Relaxed structures from a DFT study of interstitial H in amorphous In-Ga-Zn oxide (In:Ga:Zn = 5:1:6)

They can include metastable forms and reference structures, such as a clean host or a free molecule. Learned potentials proposed many of the starting structures, and made any amorphous part.

A periodic cell (Ga6HIn30O90Zn36, charge +1), relaxed in r2SCAN:
163
Lattice="12.6607 0 0 0 12.6607 0 0 0 12.6607" pbc="T T T"
O 7.775 0.243 0.066
O 10.085 3.704 0.15
Zn 0.522 7.108 0.11
Zn 2.416 2.25 0.279
O 5.733 6.976 0.28
O 2.186 11.935 0.266
O 11.291 7.958 0.454
O 2.865 4.182 0.599
In 3.841 6.031 0.592
Zn 5.481 2.363 0.742
O 6.909 3.604 0.666
In 2.618 9.854 0.652
O 6.95 9.492 0.803
In 6.243 11.48 0.775
In 6.893 5.595 1.336
In 11.708 0.099 1.378
O 3.311 7.867 1.422
O 8.636 6.934 1.54
O 11.94 2.232 1.644
Zn 5.186 8.579 1.616
O 4.483 10.458 1.582
O 11.73 10.53 1.584
Zn 9.673 10.644 1.62
Zn 8.187 0.831 1.865
Ga 10.342 3.171 1.906
O 0.644 6.67 2.023
O 2.415 1.809 2.153
Zn 2.409 12.501 2.189
O 4.854 5.187 2.279
O 9.877 12.506 2.333
Zn 11.678 7.848 2.422
Zn 7.733 8.461 2.365
O 8.854 2.423 2.628
O 2.054 10.014 2.635
O 6.527 12.565 2.612
O 5.412 2.507 2.658
In 3.451 3.629 2.84
O 10.849 4.62 2.917
Zn 0.07 5.058 2.875
O 0.486 12.547 2.864
O 8.606 9.996 3.141
Zn 9.47 5.964 3.223
In 2.158 7.81 3.206
O 6.015 7.789 3.188
Zn 7.257 3.275 3.273
O 7.606 5.192 3.278
In 0.558 1.989 3.425
In 0.207 10.492 3.435
O 1.464 3.91 3.624
Zn 4.051 10.424 3.57
Zn 4.891 6.314 3.874
O 10.424 7.559 3.907
Zn 7.37 11.354 3.947
O 3.491 12.299 3.87
In 5.082 0.987 4.025
O 0.266 8.415 3.986
O 2.964 6.012 4.089
In 10.325 0.169 4.434
O 11.289 2.021 4.474
O 11.057 10.793 4.53
O 3.663 8.721 4.58
O 5.792 10.569 4.736
O 8.352 0.068 4.932
O 3.92 2.74 4.878
Zn 10.687 3.824 5.004
Zn 5.884 8.658 4.978
In 9.523 9.25 4.968
O 12.449 5.183 5.096
Zn 7.666 6.074 5.067
O 7.06 2.812 5.174
Ga 1.698 5.282 5.205
O 1.06 1.174 5.309
O 7.782 8.011 5.33
O 9.395 5.238 5.405
In 11.97 7.148 5.504
O 1.221 10.679 5.46
Zn 2.335 12.329 5.462
Zn 5.415 3.683 5.689
O 5.759 5.656 5.656
Ga 7.566 1.294 6.034
O 5.807 0.536 6.063
Zn 2.352 2.331 6.16
O 1.389 7.078 6.225
In 2.407 9.044 6.208
Zn 12.138 1.444 6.545
O 11.193 8.8 6.531
In 12.056 10.747 6.468
Zn 5.446 11.29 6.499
O 10.953 12.521 6.604
O 2.007 4.183 6.656
O 8.666 10.322 6.665
O 10.898 3.087 6.981
O 3.579 10.716 7.021
O 3.069 0.723 7.074
O 5.63 8.248 7.135
Zn 7.613 8.789 7.226
Zn 9.567 5.423 7.27
Ga 5.345 6.453 7.267
Zn 4.837 1.387 7.571
O 8.372 1.198 7.695
O 5.281 3.351 7.661
In 12.623 4.095 7.723
O 11.392 5.99 7.734
In 9.23 11.887 7.917
O 0.689 2.139 7.981
O 8.8 7.362 7.986
O 3.776 6.072 8.118
Zn 3.29 4.203 8.169
Zn 1.72 6.783 8.18
O 2.553 8.537 8.294
O 6.116 10.678 8.258
O 0.487 11.025 8.306
In 10.794 8.076 8.502
In 2.513 11.957 8.501
O 8.495 4.302 8.574
In 4.46 9.439 8.622
In 9.842 2.505 8.733
Ga 6.663 3.941 8.766
O 6.266 5.845 8.892
O 1.201 5.16 9.137
O 10.407 10.059 9.135
O 10.648 0.145 9.381
O 4.881 0.701 9.363
O 0.084 7.818 9.35
Ga 11.732 11.35 9.492
Zn 1.553 2.064 9.652
In 8.204 6.429 9.741
O 3.17 3.28 9.839
O 11.415 3.707 9.777
Zn 4.623 6.308 9.944
O 8.269 11.631 9.919
In 6.268 11.968 9.884
In 12.009 5.809 10.033
In 1.374 9.3 10.027
O 3.128 10.523 9.998
O 2.043 0.312 10.277
O 10.28 6.864 10.343
O 6.466 3.196 10.399
O 5.094 8.293 10.396
Zn 4.736 2.309 10.516
Zn 9.036 9.921 10.621
O 9.339 2.072 10.737
H 4.307 8.464 10.936
O 8.177 8.267 10.971
O 12.62 10.734 10.982
In 2 4.545 11.193
O 3.319 6.158 11.238
In 9.454 0.065 11.377
Zn 3.599 12.364 11.47
O 1.033 2.601 11.557
O 8.134 5.583 11.645
O 5.29 11.42 11.601
Zn 0.753 12.45 11.627
In 11.596 2.797 11.713
In 8.185 3.481 11.727
O 0.218 5.452 11.876
Zn 6.527 8.416 11.889
O 11.596 0.592 12.017
O 1.397 8.72 12.082
O 4.198 1.573 12.267
In 9.55 7.072 12.336
O 9.844 10.72 12.251
Zn 11.697 9.783 12.434

A periodic cell (Ga6HIn30O90Zn36, charge +1), relaxed in HSE06:
163
Lattice="12.6607 0 0 0 12.6607 0 0 0 12.6607" pbc="T T T"
O 7.799 0.199 0.071
O 10.1 3.625 0.13
Zn 0.535 7.134 0.102
Zn 2.406 2.278 0.299
O 5.739 6.943 0.295
O 2.195 11.931 0.269
O 11.285 7.967 0.43
O 6.907 3.632 0.64
O 2.835 4.202 0.633
In 3.841 6.024 0.61
In 2.632 9.857 0.66
Zn 5.479 2.394 0.766
O 6.924 9.475 0.797
In 6.245 11.461 0.774
In 11.704 0.107 1.391
In 6.883 5.586 1.369
O 3.315 7.854 1.437
O 8.631 6.922 1.519
Zn 5.183 8.566 1.627
O 4.483 10.448 1.584
O 11.726 10.545 1.582
Zn 9.675 10.664 1.628
O 11.948 2.212 1.681
Zn 8.188 0.814 1.868
Ga 10.352 3.153 1.898
O 0.637 6.684 2.015
O 2.417 1.811 2.17
Zn 2.402 12.503 2.196
O 4.836 5.173 2.298
Zn 11.677 7.856 2.397
Zn 7.732 8.451 2.354
O 9.889 12.513 2.354
O 8.847 2.425 2.595
O 2.043 10.02 2.623
O 6.513 12.557 2.598
O 5.421 2.507 2.68
In 3.438 3.623 2.858
O 10.852 4.612 2.888
Zn 0.079 5.058 2.859
O 0.483 12.546 2.865
O 8.599 9.993 3.134
Zn 9.485 5.956 3.222
In 2.15 7.816 3.199
O 6.013 7.78 3.201
Zn 7.283 3.272 3.308
O 7.614 5.194 3.283
In 0.556 1.979 3.443
In 0.206 10.505 3.429
O 1.456 3.897 3.637
Zn 4.049 10.425 3.573
Zn 4.86 6.316 3.885
O 10.422 7.579 3.885
Zn 7.362 11.359 3.94
O 3.494 12.303 3.881
In 5.067 0.992 4.024
O 0.266 8.437 3.956
O 2.929 6.026 4.096
In 10.323 0.165 4.451
O 11.287 2.007 4.495
O 11.057 10.796 4.53
O 3.639 8.724 4.573
O 5.791 10.569 4.74
O 8.35 0.076 4.922
O 3.924 2.746 4.882
Zn 10.709 3.835 5.003
O 12.438 5.232 5.043
Zn 5.905 8.665 4.979
In 9.525 9.261 4.955
Zn 7.662 6.074 5.068
O 7.08 2.825 5.203
Ga 1.673 5.285 5.21
O 1.062 1.172 5.318
O 7.805 8.017 5.323
O 9.401 5.243 5.394
In 11.983 7.187 5.447
O 1.204 10.672 5.46
Zn 2.334 12.323 5.477
Zn 5.424 3.682 5.708
O 5.753 5.667 5.663
Ga 7.563 1.288 6.033
O 5.798 0.555 6.053
Zn 2.355 2.332 6.155
O 1.368 7.096 6.214
In 2.397 9.047 6.196
O 11.201 8.789 6.52
In 12.049 10.738 6.463
Zn 5.422 11.307 6.49
Zn 12.136 1.437 6.559
O 10.956 12.503 6.61
O 1.97 4.181 6.659
O 8.691 10.322 6.673
O 10.901 3.092 6.996
O 3.552 10.725 6.998
O 3.06 0.726 7.106
O 5.649 8.252 7.132
Zn 7.649 8.768 7.213
Zn 9.594 5.425 7.256
Ga 5.35 6.461 7.275
Zn 4.832 1.393 7.589
O 8.394 1.186 7.679
O 5.278 3.365 7.672
In 12.614 4.065 7.78
O 11.409 5.96 7.775
In 9.236 11.886 7.926
O 0.672 2.125 8.012
O 8.829 7.348 7.984
O 3.785 6.087 8.126
Zn 3.247 4.239 8.188
Zn 1.679 6.797 8.167
O 2.56 8.537 8.266
O 6.071 10.705 8.258
O 0.474 11.018 8.297
O 8.482 4.307 8.547
In 10.823 8.053 8.488
In 2.488 11.939 8.498
In 4.451 9.44 8.59
In 9.8 2.538 8.717
Ga 6.652 3.97 8.77
O 6.28 5.87 8.893
O 1.203 5.157 9.144
O 10.411 10.01 9.141
O 0.11 7.815 9.339
O 10.64 0.081 9.404
O 4.933 0.738 9.384
Ga 11.727 11.295 9.494
Zn 1.582 2.054 9.664
In 8.234 6.424 9.728
O 3.164 3.291 9.848
O 11.395 3.706 9.784
Zn 4.62 6.343 9.947
O 8.247 11.614 9.908
In 6.25 11.955 9.891
In 12.008 5.807 10.039
In 1.399 9.283 10.028
O 3.128 10.509 9.957
O 2.051 0.295 10.276
O 10.303 6.888 10.34
O 6.478 3.236 10.403
O 5.081 8.319 10.393
Zn 4.751 2.342 10.521
Zn 9.027 9.907 10.609
O 9.315 2.052 10.704
H 4.301 8.534 10.919
O 8.174 8.247 10.97
O 12.631 10.698 10.978
In 1.996 4.548 11.206
O 3.352 6.109 11.262
In 9.443 0.049 11.356
Zn 3.607 12.426 11.498
O 1.024 2.614 11.561
O 8.204 5.563 11.605
O 5.282 11.456 11.616
Zn 0.76 12.414 11.622
In 11.591 2.75 11.674
In 8.196 3.479 11.721
O 0.237 5.484 11.859
Zn 6.524 8.374 11.89
O 11.602 0.574 12.03
O 1.486 8.705 12.061
O 9.83 10.718 12.241
O 4.195 1.621 12.276
In 9.549 7.073 12.324
Zn 11.653 9.802 12.43

A periodic cell (Ga6HIn30O90Zn36, charge +1), relaxed in r2SCAN:
163
Lattice="12.6607 0 0 0 12.6607 0 0 0 12.6607" pbc="T T T"
Zn 2.64 2.071 0.127
O 10.059 3.917 0.139
Zn 0.4 6.901 0.089
O 2.23 11.916 0.099
O 7.529 0.501 0.253
O 5.645 7.049 0.286
O 2.992 4.028 0.431
O 11.253 7.875 0.471
Zn 6.003 1.945 0.571
O 7.01 3.613 0.636
In 3.797 6.003 0.566
In 2.544 9.793 0.637
O 6.952 9.463 0.949
In 6.316 11.434 0.909
In 6.876 5.62 1.224
In 11.6 0.037 1.327
O 3.239 7.874 1.409
O 4.44 10.466 1.499
O 11.835 2.302 1.575
O 8.656 6.871 1.573
Zn 5.146 8.553 1.633
O 11.654 10.441 1.662
Zn 9.617 10.572 1.706
Ga 10.234 3.272 1.865
O 2.361 1.687 2.006
O 0.596 6.633 2.04
Zn 8.169 0.793 2.177
O 4.782 5.136 2.235
Zn 2.356 12.382 2.176
O 5.458 2.329 2.432
Zn 7.717 8.37 2.431
O 9.851 12.464 2.389
Zn 11.629 7.812 2.454
In 3.568 3.399 2.572
O 2.004 10.241 2.563
O 8.853 2.49 2.731
O 6.559 12.426 2.767
O 0.377 12.568 2.803
O 10.804 4.58 3.049
Zn 12.646 5.076 2.955
Zn 7.141 3.321 3.143
In 2.138 7.821 3.182
O 5.964 7.786 3.221
O 8.613 9.894 3.232
In 0.535 2.002 3.277
O 7.464 5.228 3.273
Zn 9.382 5.938 3.298
O 1.532 3.916 3.403
In 0.169 10.506 3.459
Zn 4.146 10.5 3.506
Zn 4.937 6.223 3.833
O 3.56 12.345 3.828
In 5.192 1.016 4.044
O 10.488 7.438 4.007
O 0.313 8.433 4.02
O 3.006 6.208 4.203
Zn 7.429 11.234 4.155
O 3.6 8.852 4.432
In 10.37 0.028 4.49
O 11.267 1.93 4.469
O 11.05 10.676 4.582
O 3.926 2.751 4.722
O 8.37 0.153 4.809
O 5.769 10.515 4.794
Zn 10.261 3.52 4.89
Ga 1.962 4.966 4.936
O 6.856 2.616 5.011
Zn 5.813 8.592 5.022
In 9.5 9.11 5.052
O 1.118 1.315 5.156
O 0.112 5.258 5.225
Zn 7.577 6.041 5.158
Zn 2.299 12.457 5.282
O 9.2 5.026 5.426
O 7.738 7.963 5.437
O 1.193 10.836 5.454
In 12.103 7.197 5.621
Zn 5.358 3.717 5.65
O 5.651 5.666 5.664
Ga 7.553 1.235 6.027
O 5.804 0.448 6.1
In 2.438 9.195 6.077
Zn 2.36 2.335 6.232
Zn 12.12 1.522 6.389
O 8.614 10.473 6.511
In 12.039 10.614 6.523
Zn 5.326 11.25 6.514
O 2.314 4.255 6.568
O 1.298 7.622 6.641
O 11.073 8.741 6.595
O 11.092 12.489 6.604
O 3.087 0.66 7.027
O 10.865 3.168 6.961
O 5.429 8.32 7.056
O 3.518 10.567 7.186
In 0.067 4.321 7.288
Zn 9.657 4.952 7.281
Ga 5.306 6.511 7.313
Zn 7.436 9.069 7.269
Zn 4.826 1.442 7.47
O 8.405 1.102 7.637
O 0.747 2.358 7.638
O 5.297 3.33 7.616
O 11.291 5.984 7.648
In 9.316 11.835 7.939
Zn 3.38 4.272 8.242
O 6.201 10.679 8.214
O 3.773 6.166 8.281
O 8.591 7.958 8.32
O 0.514 10.657 8.332
Zn 1.746 6.922 8.378
In 2.237 11.958 8.357
O 6.535 5.79 8.497
O 8.594 3.985 8.57
In 10.649 8.078 8.609
Ga 6.749 3.952 8.678
In 9.947 2.313 8.794
In 4.53 9.532 8.829
O 1.121 5.143 9.019
O 10.532 10.226 9.139
O 10.645 0.281 9.302
O 5.111 0.789 9.326
O 2.766 8.484 9.317
O 12.589 7.695 9.44
H 4.347 0.152 9.46
Zn 0.747 2.18 9.528
Ga 11.928 11.634 9.502
O 0.85 0.226 9.677
O 3.128 3.211 9.799
In 7.697 6.928 9.844
O 11.63 3.364 9.871
In 11.89 5.606 9.936
O 3.572 11.394 9.856
In 6.394 11.873 9.898
O 8.378 11.693 9.988
Zn 4.093 6.998 10.095
O 5.637 8.17 10.145
In 1.045 9.24 10.173
O 10.152 6.652 10.295
O 6.417 3.324 10.353
Zn 4.734 2.467 10.556
Zn 9.244 10.017 10.691
O 9.194 2.087 10.786
In 1.989 4.41 11.121
O 12.549 10.792 11.076
O 8.315 8.468 11.264
O 2.969 6.229 11.354
In 9.365 0.189 11.518
O 1.103 2.35 11.556
In 8.173 3.671 11.584
O 7.898 5.744 11.618
O 5.591 11.126 11.626
Zn 0.792 12.629 11.612
Zn 3.878 12.122 11.683
O 0.124 5.195 11.837
Zn 6.441 8.652 11.898
O 11.524 0.667 12.038
In 11.728 2.914 11.983
O 4.398 1.356 12.163
O 1.118 8.717 12.239
In 9.527 6.999 12.306
O 9.78 10.931 12.399
Zn 11.782 9.713 12.537

A periodic cell (Ga6HIn30O90Zn36, charge +1), relaxed in HSE06:
163
Lattice="12.6607 0 0 0 12.6607 0 0 0 12.6607" pbc="T T T"
Zn 2.63 2.096 0.141
O 10.068 3.863 0.136
Zn 0.388 6.928 0.083
O 2.232 11.911 0.089
O 7.529 0.487 0.261
O 5.66 7.017 0.31
O 2.966 4.047 0.468
O 11.238 7.899 0.471
Zn 6.003 1.954 0.578
O 7.002 3.631 0.61
In 3.81 5.993 0.582
In 2.547 9.797 0.645
O 6.931 9.455 0.947
In 6.31 11.421 0.905
In 11.595 0.058 1.349
In 6.884 5.604 1.251
O 3.235 7.867 1.405
O 4.436 10.454 1.493
O 11.845 2.291 1.593
O 8.655 6.859 1.559
Zn 5.14 8.54 1.642
O 11.664 10.474 1.657
Zn 9.635 10.584 1.713
Ga 10.242 3.253 1.868
O 2.366 1.697 2.021
O 0.587 6.639 2.032
Zn 8.167 0.781 2.174
Zn 2.358 12.387 2.17
O 4.775 5.123 2.253
O 5.47 2.328 2.444
Zn 11.629 7.818 2.445
Zn 7.714 8.362 2.421
O 9.857 12.466 2.404
In 3.572 3.392 2.591
O 1.996 10.251 2.553
O 8.846 2.484 2.71
O 6.544 12.416 2.755
O 0.386 12.572 2.798
Zn 0.001 5.057 2.903
O 10.818 4.568 3.038
Zn 7.155 3.315 3.18
In 2.135 7.823 3.17
O 5.961 7.777 3.231
O 8.62 9.882 3.229
In 0.539 1.992 3.288
O 7.482 5.224 3.275
Zn 9.402 5.928 3.305
O 1.515 3.908 3.424
In 0.172 10.521 3.451
Zn 4.149 10.503 3.505
Zn 4.909 6.225 3.843
O 3.564 12.347 3.83
In 5.186 1.016 4.042
O 10.496 7.446 4.004
O 0.317 8.448 3.988
Zn 7.421 11.227 4.129
O 2.973 6.21 4.194
O 3.58 8.854 4.416
In 10.36 0.019 4.505
O 11.26 1.91 4.47
O 11.059 10.678 4.577
O 3.936 2.742 4.712
O 8.365 0.135 4.811
O 5.77 10.508 4.796
Zn 10.283 3.524 4.902
Ga 1.939 4.973 4.943
O 6.861 2.611 5.033
Zn 5.845 8.593 5.025
In 9.509 9.112 5.051
O 1.11 1.313 5.159
Zn 7.574 6.035 5.159
O 0.103 5.279 5.264
Zn 2.298 12.461 5.282
O 9.209 5.032 5.421
O 7.763 7.961 5.432
O 1.187 10.835 5.446
In 12.129 7.228 5.584
Zn 5.352 3.705 5.671
O 5.647 5.665 5.667
Ga 7.548 1.215 6.027
O 5.795 0.445 6.093
In 2.442 9.214 6.057
Zn 2.339 2.331 6.245
Zn 12.11 1.519 6.393
O 8.644 10.455 6.531
In 12.044 10.609 6.514
Zn 5.331 11.241 6.518
O 2.318 4.247 6.555
O 1.302 7.655 6.619
O 11.092 8.733 6.585
O 11.096 12.47 6.6
O 3.073 0.655 7.039
O 10.861 3.161 6.964
O 5.454 8.315 7.058
O 3.515 10.555 7.189
In 0.049 4.329 7.295
Zn 9.653 4.944 7.28
Ga 5.311 6.509 7.317
Zn 7.462 9.046 7.271
Zn 4.823 1.433 7.476
O 8.418 1.081 7.622
O 0.731 2.378 7.638
O 5.293 3.322 7.627
O 11.278 5.959 7.704
In 9.327 11.831 7.942
O 6.191 10.675 8.226
Zn 3.321 4.307 8.262
O 3.771 6.187 8.27
O 8.614 7.93 8.323
O 0.513 10.678 8.318
Zn 1.725 6.95 8.364
In 2.24 11.954 8.367
O 8.58 3.96 8.549
O 6.533 5.79 8.504
In 10.664 8.073 8.603
Ga 6.74 3.951 8.682
In 9.931 2.307 8.795
In 4.53 9.527 8.825
O 1.12 5.15 9
O 10.533 10.219 9.134
O 10.649 0.28 9.287
O 5.117 0.778 9.33
O 2.768 8.504 9.331
O 12.613 7.71 9.409
H 4.36 0.137 9.455
Zn 0.735 2.183 9.53
Ga 11.928 11.634 9.487
O 0.853 0.228 9.676
O 3.117 3.241 9.823
In 7.703 6.925 9.836
O 3.582 11.409 9.844
O 11.617 3.363 9.877
In 11.895 5.607 9.928
In 6.393 11.865 9.896
O 8.372 11.706 9.985
Zn 4.082 7.002 10.088
O 5.629 8.175 10.146
In 1.043 9.241 10.174
O 10.205 6.701 10.32
O 6.42 3.325 10.354
Zn 4.73 2.476 10.544
Zn 9.236 10.025 10.684
O 9.181 2.075 10.783
O 12.547 10.785 11.054
In 1.984 4.423 11.15
O 8.309 8.465 11.251
O 3.008 6.205 11.371
In 9.347 0.186 11.526
O 1.088 2.374 11.566
In 8.175 3.668 11.578
O 7.943 5.738 11.576
O 5.588 11.176 11.631
Zn 0.781 12.607 11.604
Zn 3.875 12.155 11.674
O 0.134 5.231 11.815
Zn 6.446 8.606 11.905
In 11.713 2.882 11.967
O 11.515 0.656 12.059
O 4.387 1.387 12.165
O 1.132 8.739 12.233
In 9.521 7.021 12.298
O 9.771 10.936 12.393
Zn 11.777 9.737 12.538

A periodic cell (Ga6HIn30O90Zn36, charge -1), relaxed in r2SCAN:
163
Lattice="12.6607 0 0 0 12.6607 0 0 0 12.6607" pbc="T T T"
Zn 0.507 7.213 0.015
O 10.09 3.833 0.12
O 7.972 0.18 0.246
O 5.646 7.089 0.26
Zn 2.113 2.571 0.434
O 2.103 12.003 0.367
O 11.282 7.966 0.461
In 2.625 9.894 0.641
Zn 5.383 2.505 0.675
O 6.919 3.619 0.675
In 3.713 6.063 0.656
O 6.93 9.562 0.905
In 6.283 11.557 0.863
O 2.294 4.47 1.073
In 6.878 5.683 1.219
In 11.734 0.161 1.412
O 8.659 6.949 1.537
O 3.307 7.921 1.469
O 12.016 2.318 1.61
Zn 5.191 8.618 1.608
O 4.465 10.52 1.561
O 11.755 10.596 1.573
Zn 9.671 10.714 1.631
Ga 10.431 3.302 1.889
O 0.696 6.784 1.925
Zn 8.284 0.872 2.01
O 2.32 1.856 2.207
Zn 0.507 4.896 2.175
O 4.854 5.149 2.183
Zn 2.352 12.546 2.292
Zn 7.751 8.478 2.362
O 9.955 12.532 2.433
Zn 11.681 7.703 2.457
O 5.323 2.495 2.592
O 8.925 2.557 2.584
O 2.037 10.052 2.635
O 6.592 12.602 2.719
O 11.117 4.776 2.762
In 3.418 3.635 2.937
O 0.431 12.57 2.97
Zn 7.209 3.296 3.094
Zn 9.536 5.886 3.141
O 7.626 5.199 3.197
In 2.145 7.831 3.239
O 6.012 7.758 3.172
O 8.665 9.985 3.166
In 0.183 10.457 3.437
In 0.501 2.027 3.516
Zn 4.048 10.451 3.567
O 1.378 3.95 3.702
Zn 4.903 6.267 3.813
O 3.504 12.327 3.909
In 5.151 1.005 4.049
O 2.97 5.971 4.05
O 10.432 7.471 3.965
O 0.24 8.37 4.015
Zn 7.41 11.311 4.001
O 11.222 2.057 4.397
In 10.422 0.132 4.519
O 3.64 8.741 4.565
O 11.094 10.744 4.591
O 5.802 10.526 4.732
O 8.432 0.03 4.93
O 3.908 2.692 4.894
O 6.923 2.588 4.958
Zn 7.702 6.079 4.982
Zn 5.86 8.606 4.956
In 9.544 9.209 4.996
Zn 10.699 3.803 5.098
Ga 1.663 5.223 5.168
O 7.794 7.995 5.325
O 1.022 1.163 5.372
O 12.425 5.018 5.53
O 9.367 5.175 5.461
O 1.256 10.649 5.487
Zn 2.326 12.32 5.504
Zn 5.442 3.639 5.643
O 5.776 5.583 5.587
In 11.942 7.064 5.573
Ga 7.581 1.224 5.999
O 5.854 0.407 6.082
O 1.415 7.063 6.165
Zn 2.317 2.298 6.261
In 2.475 9.053 6.26
In 12.107 10.673 6.527
O 2.145 4.193 6.628
O 11.166 8.762 6.567
O 8.638 10.333 6.639
Zn 5.498 11.165 6.552
Zn 12.178 1.357 6.696
O 10.999 12.454 6.672
O 10.939 2.945 6.979
O 5.552 8.174 6.995
O 3.067 0.663 7.092
O 3.663 10.627 7.138
Ga 5.405 6.373 7.228
Zn 7.505 8.865 7.226
Zn 9.404 5.478 7.365
Zn 4.887 1.267 7.539
O 5.352 3.2 7.599
In 12.583 4.155 7.615
O 8.38 1.159 7.657
O 11.238 6.068 7.772
O 0.746 2.218 7.966
Zn 3.478 4.084 8.045
Zn 1.903 6.658 8.044
In 9.168 11.847 7.976
O 3.839 5.988 8.124
O 8.628 7.433 8.057
O 2.558 8.445 8.33
O 6.184 10.543 8.303
O 8.534 4.084 8.45
O 0.515 10.97 8.377
In 10.64 8.108 8.551
In 9.869 2.44 8.714
Ga 6.749 3.796 8.716
O 6.338 5.631 8.713
In 2.838 11.953 8.677
In 4.564 9.22 8.754
O 1.101 5.246 9.049
O 10.306 10.132 9.133
O 4.78 0.517 9.316
O 10.648 0.163 9.408
O 12.545 7.941 9.489
Ga 11.718 11.338 9.497
Zn 1.536 1.993 9.639
O 3.132 3.212 9.692
O 11.417 3.734 9.714
In 7.774 6.789 9.854
In 11.895 5.877 9.972
Zn 4.67 6.272 9.968
O 5.682 7.884 10
In 1.369 9.315 9.968
O 8.184 11.729 9.98
O 3.259 10.396 10.061
In 6.095 11.733 10.114
O 10.088 6.8 10.317
O 2.051 0.296 10.374
Zn 4.697 2.245 10.438
O 6.468 3.071 10.36
Zn 8.955 10.027 10.683
O 9.386 2.123 10.776
In 1.898 4.55 10.943
O 12.587 10.731 11.008
H 5.919 10.142 11.139
O 8.204 8.392 11.207
O 3.503 5.745 11.301
In 9.45 0.101 11.412
O 0.961 2.699 11.508
In 11.503 2.821 11.631
In 8.166 3.549 11.694
O 7.946 5.646 11.652
Zn 0.7 12.416 11.656
Zn 3.479 0.167 11.844
O 0.232 5.546 11.777
Zn 6.341 8.63 11.815
O 5.328 12.477 11.947
O 11.592 0.636 12.044
O 1.507 8.736 12.016
O 3.891 2.136 12.258
In 9.534 7.076 12.317
O 9.864 10.759 12.276
Zn 11.64 9.793 12.451

A periodic cell (Ga6HIn30O90Zn36, charge -1), relaxed in HSE06:
163
Lattice="12.6607 0 0 0 12.6607 0 0 0 12.6607" pbc="T T T"
Zn 0.512 7.232 0.007
O 10.101 3.759 0.101
O 7.993 0.114 0.261
O 5.656 7.048 0.276
Zn 2.133 2.58 0.436
O 2.119 11.992 0.361
O 11.274 7.975 0.457
O 6.909 3.688 0.616
In 2.627 9.89 0.642
Zn 5.398 2.541 0.697
In 3.717 6.045 0.673
O 6.91 9.547 0.911
In 6.275 11.536 0.86
O 2.31 4.462 1.103
In 6.858 5.679 1.289
In 11.727 0.162 1.425
O 8.643 6.929 1.513
O 3.303 7.906 1.461
O 12.009 2.291 1.645
Zn 5.185 8.595 1.617
O 4.46 10.498 1.562
O 11.751 10.612 1.577
Zn 9.668 10.733 1.625
Ga 10.431 3.287 1.877
O 0.698 6.787 1.914
Zn 8.282 0.852 2.008
O 2.324 1.856 2.216
Zn 0.516 4.903 2.195
O 4.826 5.14 2.224
Zn 2.347 12.546 2.294
Zn 11.679 7.715 2.422
Zn 7.75 8.467 2.357
O 8.91 2.552 2.548
O 9.963 12.534 2.453
O 5.362 2.497 2.611
O 2.022 10.046 2.617
O 11.108 4.767 2.734
O 6.573 12.589 2.709
In 3.406 3.618 2.949
O 0.434 12.569 2.963
Zn 7.242 3.29 3.167
O 7.636 5.199 3.218
Zn 9.545 5.879 3.152
O 6.007 7.741 3.183
In 2.136 7.847 3.221
O 8.664 9.978 3.159
In 0.184 10.472 3.434
In 0.496 2.018 3.529
Zn 4.053 10.452 3.569
O 1.373 3.94 3.721
Zn 4.853 6.279 3.841
O 10.435 7.483 3.94
O 3.505 12.324 3.916
In 5.136 0.999 4.038
O 0.234 8.387 3.972
Zn 7.41 11.313 3.992
O 2.917 6.01 4.066
O 11.225 2.036 4.43
In 10.417 0.121 4.536
O 3.627 8.745 4.558
O 11.097 10.741 4.593
O 5.811 10.525 4.736
O 8.428 0.04 4.918
O 3.923 2.696 4.877
O 6.967 2.636 5.025
Zn 7.681 6.065 5.005
Zn 5.882 8.613 4.957
In 9.551 9.212 4.982
Zn 10.687 3.792 5.127
Ga 1.646 5.24 5.187
O 7.82 7.991 5.313
O 1.029 1.145 5.37
O 12.411 5.06 5.53
O 9.366 5.182 5.462
In 11.964 7.102 5.495
O 1.245 10.631 5.484
Zn 2.342 12.298 5.541
O 5.741 5.604 5.599
Zn 5.441 3.642 5.669
Ga 7.584 1.22 6.003
O 5.847 0.437 6.064
Zn 2.32 2.298 6.231
O 1.378 7.105 6.186
In 2.491 9.061 6.258
O 11.167 8.736 6.549
In 12.108 10.651 6.524
Zn 5.49 11.187 6.543
O 2.117 4.177 6.613
O 8.656 10.322 6.646
Zn 12.18 1.347 6.701
O 11.01 12.429 6.673
O 10.934 2.942 6.999
O 5.588 8.186 7
O 3.071 0.697 7.113
O 3.641 10.684 7.093
Ga 5.351 6.392 7.239
Zn 7.563 8.81 7.197
Zn 9.407 5.465 7.371
Zn 4.891 1.302 7.543
O 8.4 1.127 7.647
O 5.316 3.232 7.615
In 12.58 4.149 7.603
O 11.234 5.998 7.844
O 0.719 2.222 7.977
In 9.181 11.831 7.98
Zn 3.39 4.166 8.077
O 3.791 6.044 8.139
Zn 1.652 6.817 8.142
O 8.671 7.407 8.08
O 2.621 8.492 8.308
O 6.143 10.593 8.31
O 8.503 4.061 8.416
O 0.491 10.933 8.37
In 10.717 8.07 8.543
In 9.833 2.445 8.711
Ga 6.718 3.829 8.714
O 6.324 5.657 8.692
In 4.587 9.239 8.746
In 2.909 11.985 8.687
O 1.094 5.198 9.048
O 10.329 10.071 9.134
O 4.801 0.534 9.323
O 0.075 7.866 9.3
O 10.639 0.111 9.421
Ga 11.714 11.298 9.492
Zn 1.541 1.999 9.637
O 3.122 3.225 9.703
O 11.374 3.699 9.749
In 7.734 6.819 9.831
In 11.876 5.806 9.987
Zn 4.604 6.309 9.961
O 5.665 7.889 10.003
In 1.405 9.348 9.95
O 3.282 10.419 10.041
O 8.184 11.702 9.969
In 6.104 11.739 10.121
O 2.058 0.297 10.363
Zn 4.697 2.278 10.441
O 6.467 3.098 10.354
O 10.237 6.956 10.36
Zn 8.972 10.001 10.663
O 9.347 2.084 10.759
In 1.893 4.553 10.944
O 12.597 10.705 10.997
H 5.905 10.147 11.137
O 8.187 8.382 11.194
O 3.5 5.726 11.33
In 9.437 0.075 11.401
O 0.957 2.71 11.52
O 8.063 5.642 11.532
In 11.501 2.758 11.621
Zn 0.717 12.389 11.645
In 8.179 3.563 11.666
Zn 3.492 0.172 11.845
O 0.257 5.572 11.761
Zn 6.339 8.614 11.825
O 1.538 8.746 11.992
O 5.339 12.459 11.951
O 11.6 0.61 12.057
O 3.914 2.134 12.272
In 9.523 7.097 12.303
O 9.865 10.747 12.26
Zn 11.632 9.806 12.459
